Relaxed structures from a DFT study of W (Im-3m); in tension along [111]

They can include metastable forms, forms that only their symmetry keeps from distorting, and reference structures, such as a clean host or a free molecule. Many lattices were held, and may come from another functional.

The crystal (W), relaxed in r2SCAN with its tensile strain held at 1% and its other strains free:
{"group": "R-3m", "cell": {"a": 4.466, "c": 2.77}, "sites": [["W", "3a", 0, 0, 0]]}

The crystal (W), relaxed in r2SCAN with its tensile strain held at 2.5% and its other strains free:
{"group": "R-3m", "cell": {"a": 4.446, "c": 2.811}, "sites": [["W", "3a", 0, 0, 0]]}

The crystal (W), relaxed in r2SCAN with its tensile strain held at 5% and its other strains free:
{"group": "R-3m", "cell": {"a": 4.414, "c": 2.88}, "sites": [["W", "3a", 0, 0, 0]]}

The crystal (W), relaxed in r2SCAN with its tensile strain held at 7.5% and its other strains free:
{"group": "R-3m", "cell": {"a": 4.385, "c": 2.948}, "sites": [["W", "3a", 0, 0, 0]]}

The crystal (W), relaxed in r2SCAN with its tensile strain held at 10% and its other strains free:
{"group": "R-3m", "cell": {"a": 4.354, "c": 3.017}, "sites": [["W", "3a", 0, 0, 0]]}

The crystal (W), relaxed in r2SCAN with its tensile strain held at 12.5% and its other strains free:
{"group": "R-3m", "cell": {"a": 4.328, "c": 3.085}, "sites": [["W", "3a", 0, 0, 0]]}

The crystal (W), relaxed in r2SCAN with its tensile strain held at 15% and its other strains free:
{"group": "R-3m", "cell": {"a": 4.305, "c": 3.154}, "sites": [["W", "3a", 0, 0, 0]]}

The crystal (W), relaxed in r2SCAN with its tensile strain held at 17.5% and its other strains free:
{"group": "R-3m", "cell": {"a": 4.282, "c": 3.223}, "sites": [["W", "3a", 0, 0, 0]]}

The crystal (W), relaxed in r2SCAN with its tensile strain held at 20% and its other strains free:
{"group": "R-3m", "cell": {"a": 4.261, "c": 3.291}, "sites": [["W", "3a", 0, 0, 0]]}

The crystal (W), relaxed in r2SCAN with its tensile strain held at 22.5% and its other strains free:
{"group": "R-3m", "cell": {"a": 4.24, "c": 3.36}, "sites": [["W", "3a", 0, 0, 0]]}

The crystal (W), relaxed in r2SCAN with its tensile strain held at 27.5% and its other strains free:
{"group": "R-3m", "cell": {"a": 4.191, "c": 3.497}, "sites": [["W", "3a", 0, 0, 0]]}

The crystal (W), relaxed in r2SCAN with its tensile strain held at 30% and its other strains free:
{"group": "R-3m", "cell": {"a": 4.164, "c": 3.565}, "sites": [["W", "3a", 0, 0, 0]]}

The crystal (W), relaxed in r2SCAN with its tensile strain held at 25% and its other strains free:
{"group": "R-3m", "cell": {"a": 4.217, "c": 3.428}, "sites": [["W", "3a", 0, 0, 0]]}

The crystal (W), relaxed in PBEsol with its tensile strain held at 1% and its other strains free:
{"group": "R-3m", "cell": {"a": 4.446, "c": 2.758}, "sites": [["W", "3a", 0, 0, 0]]}

The crystal (W), relaxed in PBEsol with its tensile strain held at 2.5% and its other strains free:
{"group": "R-3m", "cell": {"a": 4.426, "c": 2.799}, "sites": [["W", "3a", 0, 0, 0]]}

The crystal (W), relaxed in PBEsol with its tensile strain held at 5% and its other strains free:
{"group": "R-3m", "cell": {"a": 4.395, "c": 2.868}, "sites": [["W", "3a", 0, 0, 0]]}

The crystal (W), relaxed in PBEsol with its tensile strain held at 7.5% and its other strains free:
{"group": "R-3m", "cell": {"a": 4.366, "c": 2.936}, "sites": [["W", "3a", 0, 0, 0]]}

The crystal (W), relaxed in PBEsol with its tensile strain held at 10% and its other strains free:
{"group": "R-3m", "cell": {"a": 4.336, "c": 3.004}, "sites": [["W", "3a", 0, 0, 0]]}

The crystal (W), relaxed in PBEsol with its tensile strain held at 12.5% and its other strains free:
{"group": "R-3m", "cell": {"a": 4.309, "c": 3.072}, "sites": [["W", "3a", 0, 0, 0]]}

The crystal (W), relaxed in PBEsol with its tensile strain held at 15% and its other strains free:
{"group": "R-3m", "cell": {"a": 4.284, "c": 3.141}, "sites": [["W", "3a", 0, 0, 0]]}

The crystal (W), relaxed in PBEsol with its tensile strain held at 17.5% and its other strains free:
{"group": "R-3m", "cell": {"a": 4.263, "c": 3.209}, "sites": [["W", "3a", 0, 0, 0]]}

The crystal (W), relaxed in PBEsol with its tensile strain held at 20% and its other strains free:
{"group": "R-3m", "cell": {"a": 4.241, "c": 3.277}, "sites": [["W", "3a", 0, 0, 0]]}

The crystal (W), relaxed in PBEsol with its tensile strain held at 22.5% and its other strains free:
{"group": "R-3m", "cell": {"a": 4.218, "c": 3.345}, "sites": [["W", "3a", 0, 0, 0]]}

The crystal (W), relaxed in PBEsol with its tensile strain held at 27.5% and its other strains free:
{"group": "R-3m", "cell": {"a": 4.166, "c": 3.482}, "sites": [["W", "3a", 0, 0, 0]]}

The crystal (W), relaxed in PBEsol with its tensile strain held at 25% and its other strains free:
{"group": "R-3m", "cell": {"a": 4.193, "c": 3.414}, "sites": [["W", "3a", 0, 0, 0]]}

The crystal (W), relaxed in RPBE with its tensile strain held at 1% and its other strains free:
{"group": "R-3m", "cell": {"a": 4.506, "c": 2.795}, "sites": [["W", "3a", 0, 0, 0]]}

The crystal (W), relaxed in RPBE with its tensile strain held at 2.5% and its other strains free:
{"group": "R-3m", "cell": {"a": 4.486, "c": 2.837}, "sites": [["W", "3a", 0, 0, 0]]}

The crystal (W), relaxed in RPBE with its tensile strain held at 5% and its other strains free:
{"group": "R-3m", "cell": {"a": 4.455, "c": 2.906}, "sites": [["W", "3a", 0, 0, 0]]}

The crystal (W), relaxed in RPBE with its tensile strain held at 7.5% and its other strains free:
{"group": "R-3m", "cell": {"a": 4.425, "c": 2.975}, "sites": [["W", "3a", 0, 0, 0]]}

The crystal (W), relaxed in RPBE with its tensile strain held at 10% and its other strains free:
{"group": "R-3m", "cell": {"a": 4.396, "c": 3.044}, "sites": [["W", "3a", 0, 0, 0]]}

The crystal (W), relaxed in RPBE with its tensile strain held at 12.5% and its other strains free:
{"group": "R-3m", "cell": {"a": 4.369, "c": 3.114}, "sites": [["W", "3a", 0, 0, 0]]}

The crystal (W), relaxed in RPBE with its tensile strain held at 15% and its other strains free:
{"group": "R-3m", "cell": {"a": 4.345, "c": 3.183}, "sites": [["W", "3a", 0, 0, 0]]}

The crystal (W), relaxed in RPBE with its tensile strain held at 17.5% and its other strains free:
{"group": "R-3m", "cell": {"a": 4.324, "c": 3.252}, "sites": [["W", "3a", 0, 0, 0]]}

The crystal (W), relaxed in RPBE with its tensile strain held at 20% and its other strains free:
{"group": "R-3m", "cell": {"a": 4.302, "c": 3.321}, "sites": [["W", "3a", 0, 0, 0]]}

The crystal (W), relaxed in RPBE with its tensile strain held at 22.5% and its other strains free:
{"group": "R-3m", "cell": {"a": 4.28, "c": 3.39}, "sites": [["W", "3a", 0, 0, 0]]}

The crystal (W), relaxed in RPBE with its tensile strain held at 27.5% and its other strains free:
{"group": "R-3m", "cell": {"a": 4.229, "c": 3.529}, "sites": [["W", "3a", 0, 0, 0]]}

The crystal (W), relaxed in RPBE with its tensile strain held at 25% and its other strains free:
{"group": "R-3m", "cell": {"a": 4.257, "c": 3.459}, "sites": [["W", "3a", 0, 0, 0]]}
